Relaxed crystal structures

CdAlSbTe (R3m), relaxed in HSE06:
{"group": "R3m", "cell": {"a": 4.47, "c": 44.5}, "sites": [["Cd", "3a", 0, 0, 0], ["Cd", "3a", 0, 0, 0.7548], ["Al", "3a", 0, 0, 0.5025], ["Al", "3a", 0, 0, 0.248], ["Sb", "3a", 0, 0, 0.8176], ["Sb", "3a", 0, 0, 0.5633], ["Te", "3a", 0, 0, 0.0622], ["Te", "3a", 0, 0, 0.3078]]}
